Relaxed crystal structures

Bi2Se2S (R-3m), relaxed in r2SCAN+rVV10:
{"group": "R-3m", "cell": {"a": 4.096, "c": 28.966}, "sites": [["Bi", "6c", 0, 0, 0.3962], ["S", "3a", 0, 0, 0], ["Se", "6c", 0, 0, 0.216]]}

Bi2MgSe4 (R-3m), relaxed in r2SCAN+rVV10:
{"group": "R-3m", "cell": {"a": 4.072, "c": 39.002}, "sites": [["Mg", "3a", 0, 0, 0], ["Bi", "6c", 0, 0, 0.4226], ["Se", "6c", 0, 0, 0.2958], ["Se", "6c", 0, 0, 0.1296]]}
